Relaxed structures from a DFT study of the etch step *Ir + *F → IrF(g) (the Ir is an adatom, and takes F from the terrace) on Ir(111) with 1.0 F per nm² on its terrace

They can include metastable forms and reference structures, such as a clean host or a free molecule. Learned potentials proposed many of the starting structures, and made any amorphous part.

A slab (1 F and 65 Ir atoms), relaxed in r2SCAN+rVV10 with the first 32 atoms held:
66
Lattice="10.8437 0 0 -5.4218 9.3909 0 0 0 22.5" pbc="T T F"
Ir 0 1.565 6
Ir 2.711 1.565 6
Ir 5.422 1.565 6
Ir 8.133 1.565 6
Ir -1.355 3.913 6
Ir 1.355 3.913 6
Ir 4.066 3.913 6
Ir 6.777 3.913 6
Ir -2.711 6.261 6
Ir 0 6.261 6
Ir 2.711 6.261 6
Ir 5.422 6.261 6
Ir -4.066 8.608 6
Ir -1.355 8.608 6
Ir 1.355 8.608 6
Ir 4.066 8.608 6
Ir 1.355 0.783 8.213
Ir 4.066 0.783 8.213
Ir 6.777 0.783 8.213
Ir 9.488 0.783 8.213
Ir 0 3.13 8.213
Ir 2.711 3.13 8.213
Ir 5.422 3.13 8.213
Ir 8.133 3.13 8.213
Ir -1.356 5.478 8.213
Ir 1.355 5.478 8.213
Ir 4.066 5.478 8.213
Ir 6.777 5.478 8.213
Ir -2.711 7.826 8.213
Ir 0 7.826 8.213
Ir 2.711 7.826 8.213
Ir 5.422 7.826 8.213
Ir 2.714 0.014 10.398
Ir 5.426 0.009 10.436
Ir 10.836 0.001 10.379
Ir 1.368 2.347 10.403
Ir 4.066 2.345 10.388
Ir 6.761 2.349 10.402
Ir 9.485 2.345 10.385
Ir 0.004 4.695 10.378
Ir 2.716 4.686 10.402
Ir 5.411 4.687 10.402
Ir 8.124 4.695 10.38
Ir 4.062 7.048 10.383
Ir 6.774 7.046 10.39
Ir -1.356 7.054 10.384
Ir 1.352 7.059 10.416
Ir 2.696 9.383 10.413
Ir 2.611 1.508 12.647
Ir 5.495 1.544 12.621
Ir -0.013 1.565 12.563
Ir 8.144 1.584 12.559
Ir -1.354 3.916 12.567
Ir 1.33 3.927 12.567
Ir 6.803 3.933 12.567
Ir 4.068 4.019 12.649
Ir -0.022 6.24 12.561
Ir -2.707 6.255 12.566
Ir 2.719 6.256 12.56
Ir 5.426 6.268 12.566
Ir -4.073 8.603 12.566
Ir -1.379 8.574 12.564
Ir 1.362 8.599 12.627
Ir 4.086 8.605 12.561
Ir 4.056 2.342 14.432
F 1.329 8.605 14.581

A slab (1 F and 65 Ir atoms), relaxed in r2SCAN+rVV10 with the first 32 atoms held:
66
Lattice="10.8437 0 0 -5.4218 9.3909 0 0 0 22.5" pbc="T T F"
Ir 0 1.565 6
Ir 2.711 1.565 6
Ir 5.422 1.565 6
Ir 8.133 1.565 6
Ir -1.355 3.913 6
Ir 1.355 3.913 6
Ir 4.066 3.913 6
Ir 6.777 3.913 6
Ir -2.711 6.261 6
Ir 0 6.261 6
Ir 2.711 6.261 6
Ir 5.422 6.261 6
Ir -4.066 8.608 6
Ir -1.355 8.608 6
Ir 1.355 8.608 6
Ir 4.066 8.608 6
Ir 1.355 0.783 8.213
Ir 4.066 0.783 8.213
Ir 6.777 0.783 8.213
Ir 9.488 0.783 8.213
Ir 0 3.13 8.213
Ir 2.711 3.13 8.213
Ir 5.422 3.13 8.213
Ir 8.133 3.13 8.213
Ir -1.356 5.478 8.213
Ir 1.355 5.478 8.213
Ir 4.066 5.478 8.213
Ir 6.777 5.478 8.213
Ir -2.711 7.826 8.213
Ir 0 7.826 8.213
Ir 2.711 7.826 8.213
Ir 5.422 7.826 8.213
Ir 2.696 0.006 10.425
Ir 5.417 0.005 10.386
Ir 8.132 0.003 10.38
Ir -1.354 2.345 10.388
Ir 1.361 2.349 10.399
Ir 4.056 2.349 10.392
Ir 6.772 2.348 10.386
Ir 0.011 4.689 10.398
Ir 2.709 4.69 10.4
Ir 5.407 4.691 10.395
Ir 8.128 4.699 10.38
Ir -1.36 7.045 10.384
Ir 1.356 7.044 10.39
Ir 4.062 7.045 10.392
Ir -4.067 7.06 10.414
Ir -5.411 9.389 10.421
Ir 2.729 1.539 12.64
Ir -0.037 1.572 12.565
Ir 5.454 1.551 12.569
Ir 8.13 1.567 12.568
Ir -1.357 3.918 12.562
Ir 6.777 3.916 12.56
Ir -2.695 6.244 12.559
Ir 5.411 6.243 12.557
Ir -0.002 6.256 12.561
Ir 2.71 6.295 12.571
Ir -4.066 8.605 12.618
Ir -1.336 8.604 12.556
Ir 1.354 8.611 12.569
Ir 4.044 8.609 12.564
Ir 1.307 3.944 12.665
Ir 4.117 3.942 12.671
Ir 2.706 3.12 14.517
F -4.056 8.624 14.573

A slab (1 F and 65 Ir atoms), relaxed in r2SCAN+rVV10 with the first 32 atoms held:
66
Lattice="10.8437 0 0 -5.4218 9.3909 0 0 0 22.5" pbc="T T F"
Ir 0 1.565 6
Ir 2.711 1.565 6
Ir 5.422 1.565 6
Ir 8.133 1.565 6
Ir -1.355 3.913 6
Ir 1.355 3.913 6
Ir 4.066 3.913 6
Ir 6.777 3.913 6
Ir -2.711 6.261 6
Ir 0 6.261 6
Ir 2.711 6.261 6
Ir 5.422 6.261 6
Ir -4.066 8.608 6
Ir -1.355 8.608 6
Ir 1.355 8.608 6
Ir 4.066 8.608 6
Ir 1.355 0.783 8.213
Ir 4.066 0.783 8.213
Ir 6.777 0.783 8.213
Ir 9.488 0.783 8.213
Ir 0 3.13 8.213
Ir 2.711 3.13 8.213
Ir 5.422 3.13 8.213
Ir 8.133 3.13 8.213
Ir -1.356 5.478 8.213
Ir 1.355 5.478 8.213
Ir 4.066 5.478 8.213
Ir 6.777 5.478 8.213
Ir -2.711 7.826 8.213
Ir 0 7.826 8.213
Ir 2.711 7.826 8.213
Ir 5.422 7.826 8.213
Ir 0 0 10.383
Ir 2.714 0.001 10.382
Ir 5.42 0.004 10.394
Ir 8.129 0.009 10.38
Ir 9.479 2.346 10.379
Ir 1.363 2.35 10.387
Ir 4.055 2.363 10.407
Ir 6.77 2.352 10.387
Ir 0.008 4.696 10.407
Ir 2.709 4.697 10.401
Ir 5.403 4.697 10.407
Ir 8.129 4.696 10.395
Ir -1.327 7.027 10.433
Ir 1.359 7.036 10.407
Ir 4.068 7.035 10.387
Ir 6.778 7.039 10.382
Ir -0.012 1.546 12.56
Ir 2.707 1.528 12.567
Ir 5.411 1.579 12.574
Ir 8.125 1.57 12.566
Ir 1.242 3.803 12.586
Ir -1.388 3.899 12.561
Ir 6.76 3.915 12.574
Ir -2.717 6.262 12.571
Ir -0.002 6.262 12.645
Ir 5.452 6.282 12.567
Ir 2.749 6.416 12.586
Ir -4.061 8.605 12.565
Ir -1.36 8.613 12.571
Ir 1.351 8.644 12.561
Ir 4.078 8.628 12.56
Ir 4.123 3.88 12.715
Ir 2.458 4.842 14.37
F 0.569 5.932 14.728

A slab (1 F and 65 Ir atoms, net moment 1.8 μB), relaxed in r2SCAN+rVV10 with the first 32 atoms held:
66
Lattice="10.8437 0 0 -5.4218 9.3909 0 0 0 22.5" pbc="T T F"
Ir 0 1.565 6
Ir 2.711 1.565 6
Ir 5.422 1.565 6
Ir 8.133 1.565 6
Ir -1.355 3.913 6
Ir 1.355 3.913 6
Ir 4.066 3.913 6
Ir 6.777 3.913 6
Ir -2.711 6.261 6
Ir 0 6.261 6
Ir 2.711 6.261 6
Ir 5.422 6.261 6
Ir -4.066 8.608 6
Ir -1.355 8.608 6
Ir 1.355 8.608 6
Ir 4.066 8.608 6
Ir 1.355 0.783 8.213
Ir 4.066 0.783 8.213
Ir 6.777 0.783 8.213
Ir 9.488 0.783 8.213
Ir 0 3.13 8.213
Ir 2.711 3.13 8.213
Ir 5.422 3.13 8.213
Ir 8.133 3.13 8.213
Ir -1.356 5.478 8.213
Ir 1.355 5.478 8.213
Ir 4.066 5.478 8.213
Ir 6.777 5.478 8.213
Ir -2.711 7.826 8.213
Ir 0 7.826 8.213
Ir 2.711 7.826 8.213
Ir 5.422 7.826 8.213
Ir 2.713 0.014 10.398
Ir 5.427 0.009 10.435
Ir 10.836 0.001 10.379
Ir 1.368 2.345 10.402
Ir 4.064 2.346 10.387
Ir 6.761 2.347 10.403
Ir 9.485 2.344 10.387
Ir 0.006 4.694 10.38
Ir 2.716 4.687 10.402
Ir 5.41 4.688 10.402
Ir 8.124 4.694 10.382
Ir 4.062 7.048 10.384
Ir 6.774 7.046 10.39
Ir -1.356 7.054 10.385
Ir 1.353 7.059 10.417
Ir 2.696 9.383 10.414
Ir 2.618 1.512 12.641
Ir 5.494 1.543 12.619
Ir -0.013 1.566 12.564
Ir 8.147 1.584 12.56
Ir -1.354 3.916 12.566
Ir 1.331 3.927 12.567
Ir 6.803 3.932 12.567
Ir 4.068 4.012 12.643
Ir -0.021 6.24 12.561
Ir -2.707 6.255 12.566
Ir 2.719 6.256 12.561
Ir 5.427 6.269 12.566
Ir -4.074 8.601 12.566
Ir -1.38 8.574 12.564
Ir 1.362 8.598 12.63
Ir 4.086 8.605 12.561
Ir 4.064 2.338 14.44
F 1.337 8.595 14.583

A molecule (1 F and 1 Ir atoms, net moment 2 μB), relaxed in r2SCAN+rVV10:
2
pbc="F F F"
Ir -0.096 0.848 -0.321
F 0.096 -0.848 0.321

A slab (1 F and 65 Ir atoms), relaxed in r2SCAN+rVV10 with the first 32 atoms held:
66
Lattice="10.8437 0 0 -5.4218 9.3909 0 0 0 22.5" pbc="T T F"
Ir 0 1.565 6
Ir 2.711 1.565 6
Ir 5.422 1.565 6
Ir 8.133 1.565 6
Ir -1.355 3.913 6
Ir 1.355 3.913 6
Ir 4.066 3.913 6
Ir 6.777 3.913 6
Ir -2.711 6.261 6
Ir 0 6.261 6
Ir 2.711 6.261 6
Ir 5.422 6.261 6
Ir -4.066 8.608 6
Ir -1.355 8.608 6
Ir 1.355 8.608 6
Ir 4.066 8.608 6
Ir 1.355 0.783 8.213
Ir 4.066 0.783 8.213
Ir 6.777 0.783 8.213
Ir 9.488 0.783 8.213
Ir 0 3.13 8.213
Ir 2.711 3.13 8.213
Ir 5.422 3.13 8.213
Ir 8.133 3.13 8.213
Ir -1.356 5.478 8.213
Ir 1.355 5.478 8.213
Ir 4.066 5.478 8.213
Ir 6.777 5.478 8.213
Ir -2.711 7.826 8.213
Ir 0 7.826 8.213
Ir 2.711 7.826 8.213
Ir 5.422 7.826 8.213
Ir 2.708 0.008 10.383
Ir 5.422 0.003 10.39
Ir 8.129 0.003 10.384
Ir 10.839 0.003 10.393
Ir 6.775 2.349 10.385
Ir 9.484 2.349 10.385
Ir 1.358 2.363 10.408
Ir 4.056 2.363 10.408
Ir 0.014 4.694 10.409
Ir 2.71 4.696 10.38
Ir 5.404 4.696 10.408
Ir 8.13 4.694 10.39
Ir -1.352 7.041 10.382
Ir 1.363 7.032 10.409
Ir 4.055 7.034 10.408
Ir 6.769 7.042 10.383
Ir 2.711 1.527 12.567
Ir -0.005 1.559 12.567
Ir 5.428 1.558 12.565
Ir 8.132 1.565 12.568
Ir -1.364 3.913 12.566
Ir 1.276 3.867 12.637
Ir 4.149 3.866 12.639
Ir 6.787 3.91 12.565
Ir -2.709 6.265 12.567
Ir -0.033 6.28 12.567
Ir 5.456 6.28 12.566
Ir 2.711 6.353 12.638
Ir -4.06 8.605 12.567
Ir -1.359 8.605 12.567
Ir 1.35 8.615 12.566
Ir 4.07 8.617 12.567
Ir 2.71 4.696 14.432
F 2.713 4.691 16.291

A slab (1 F and 65 Ir atoms), relaxed in r2SCAN+rVV10 with the first 32 atoms held:
66
Lattice="10.8437 0 0 -5.4218 9.3909 0 0 0 22.5" pbc="T T F"
Ir 0 1.565 6
Ir 2.711 1.565 6
Ir 5.422 1.565 6
Ir 8.133 1.565 6
Ir -1.355 3.913 6
Ir 1.355 3.913 6
Ir 4.066 3.913 6
Ir 6.777 3.913 6
Ir -2.711 6.261 6
Ir 0 6.261 6
Ir 2.711 6.261 6
Ir 5.422 6.261 6
Ir -4.066 8.608 6
Ir -1.355 8.608 6
Ir 1.355 8.608 6
Ir 4.066 8.608 6
Ir 1.355 0.783 8.213
Ir 4.066 0.783 8.213
Ir 6.777 0.783 8.213
Ir 9.488 0.783 8.213
Ir 0 3.13 8.213
Ir 2.711 3.13 8.213
Ir 5.422 3.13 8.213
Ir 8.133 3.13 8.213
Ir -1.356 5.478 8.213
Ir 1.355 5.478 8.213
Ir 4.066 5.478 8.213
Ir 6.777 5.478 8.213
Ir -2.711 7.826 8.213
Ir 0 7.826 8.213
Ir 2.711 7.826 8.213
Ir 5.422 7.826 8.213
Ir -0.002 0.005 10.391
Ir 2.708 0.014 10.396
Ir 5.418 0.005 10.391
Ir 8.13 0.001 10.384
Ir -1.355 2.348 10.392
Ir 6.771 2.348 10.391
Ir 1.358 2.352 10.398
Ir 4.058 2.353 10.398
Ir 0.009 4.69 10.396
Ir 2.709 4.691 10.398
Ir 5.409 4.691 10.396
Ir 8.13 4.698 10.386
Ir -1.359 7.044 10.386
Ir 1.355 7.043 10.392
Ir 4.061 7.043 10.391
Ir 6.775 7.045 10.386
Ir -0.034 1.545 12.566
Ir 5.457 1.544 12.567
Ir 8.132 1.567 12.568
Ir -1.349 3.918 12.561
Ir 6.772 3.916 12.56
Ir -2.709 6.259 12.566
Ir -0.001 6.252 12.56
Ir 2.712 6.3 12.566
Ir 5.423 6.254 12.561
Ir -4.06 8.611 12.561
Ir -1.361 8.612 12.559
Ir 1.353 8.607 12.569
Ir 4.069 8.607 12.57
Ir 2.711 1.514 12.675
Ir 1.315 3.937 12.671
Ir 4.111 3.939 12.675
Ir 2.714 3.129 14.519
F 2.712 3.129 16.38
